Relaxed structures: Ir on CdS(10-10)

The contact is strained to fit the semiconductor's face, in one or more orientations, and the learned potential PET-MAD chose the terminations. DFT then relaxed each cell, with the semiconductor's middle held.

A periodic cell with two interfaces (Cd31Ir54S34), relaxed in r2SCAN:
119
Lattice="4.1703 6.7775 0 -4.1703 6.7775 0 -0.2458 -2.5896 42.6756" pbc="T T T"
S 0 0.837 0.602
Cd 0 3.392 0.602
S 0 7.615 0.602
Cd 0 10.169 0.602
Cd 0 0.003 3.01
S 0 4.226 3.01
Cd 0 6.781 3.01
S 0 11.004 3.01
Cd -2.085 3.392 4.214
Cd 2.085 3.392 4.214
S -2.085 7.615 4.214
S 2.085 7.615 4.214
Cd -2.058 6.735 6.584
Cd 2.06 6.734 6.583
S -2.084 4.19 6.653
S 2.083 4.189 6.654
S 0.001 0.848 7.672
S 0.001 7.551 7.827
Cd 0 10.098 7.836
Cd -0.001 3.388 7.888
Cd 0.001 -0.024 10.009
Cd 0.003 6.668 10.232
S -0.004 10.992 10.243
S -0.002 4.14 10.361
S -2.121 7.571 11.242
S 2.125 7.577 11.244
Cd -2.146 3.334 11.475
Cd 2.137 3.333 11.484
Cd -2.751 7.044 13.588
Cd 2.777 7.06 13.588
S -2.556 3.406 14.119
S -1.607 10.198 14.101
S 0.012 6.279 14.153
Ir 0.006 9.391 15.669
Ir 0.015 0.332 15.903
Ir -1.323 2.607 15.896
Ir 1.343 2.61 15.888
Ir -2.747 4.886 15.88
Ir 0.009 4.859 15.949
Ir 2.763 4.883 15.896
Ir -1.346 7.121 15.901
Ir 1.364 7.122 15.891
Ir 0.011 1.879 18.079
Ir -1.381 4.141 18.148
Ir 1.41 4.137 18.14
Ir -2.747 6.414 18.09
Ir 2.776 6.407 18.086
Ir -1.346 8.67 18.085
Ir 1.373 8.671 18.09
Ir 0.011 10.942 18.14
Ir 0.014 6.395 18.181
Ir -1.385 1.165 20.347
Ir -2.775 3.415 20.348
Ir 0.009 3.414 20.318
Ir -4.162 5.684 20.324
Ir -1.396 5.674 20.342
Ir 1.425 5.67 20.337
Ir 0.017 7.937 20.336
Ir -1.369 10.19 20.346
Ir -2.768 7.936 20.366
Ir 0.004 0.431 22.537
Ir 1.394 2.701 22.54
Ir -1.37 2.701 22.578
Ir -2.765 4.96 22.588
Ir 0.018 4.955 22.575
Ir 2.775 4.96 22.606
Ir -1.374 7.222 22.578
Ir 1.397 7.222 22.571
Ir 0.004 9.477 22.587
Ir 0.018 1.973 24.78
Ir -1.39 4.228 24.784
Ir 1.422 4.226 24.828
Ir -2.757 6.496 24.806
Ir 0.011 6.486 24.773
Ir 2.781 6.483 24.82
Ir -1.368 8.747 24.825
Ir 1.403 8.757 24.791
Ir 0.005 11.011 24.773
Ir 0.044 -1.008 27.023
Ir -1.312 1.261 26.99
Ir 1.369 1.263 26.961
Ir -2.772 3.507 27.032
Ir -0.02 3.484 26.981
Ir -1.421 5.775 27.039
Ir 0.021 8.012 27.016
Ir 2.832 3.48 27.094
Ir 1.452 5.739 27.217
S 1.525 7.507 28.714
S -0.123 4.884 28.763
S 0.056 11.064 28.78
Cd -1.694 8.106 29.339
S -0.144 1.502 31.133
Cd -0.207 3.975 31.33
Cd -0.22 10.876 31.429
S -0.419 8.363 31.492
Cd 1.896 7.585 32.274
S 1.832 5.031 32.421
S -2.273 4.986 32.451
Cd -2.509 7.542 32.708
S -2.343 1.578 34.781
Cd 1.829 4.215 34.84
Cd -2.319 4.119 34.853
S 1.799 1.67 35.031
S -0.236 -1.779 36.044
Cd -0.321 0.768 36.079
S -0.258 5.019 36.057
Cd -0.225 7.568 36.052
S -0.246 1.636 38.462
Cd -0.246 4.191 38.462
S -0.246 8.414 38.462
Cd -0.246 10.969 38.462
S -2.331 5.025 39.666
S 1.839 5.025 39.666
Cd -2.331 7.58 39.666
Cd 1.839 7.58 39.666
S -2.331 1.636 42.074
S 1.839 1.636 42.074
Cd -2.331 4.191 42.074
Cd 1.839 4.191 42.074
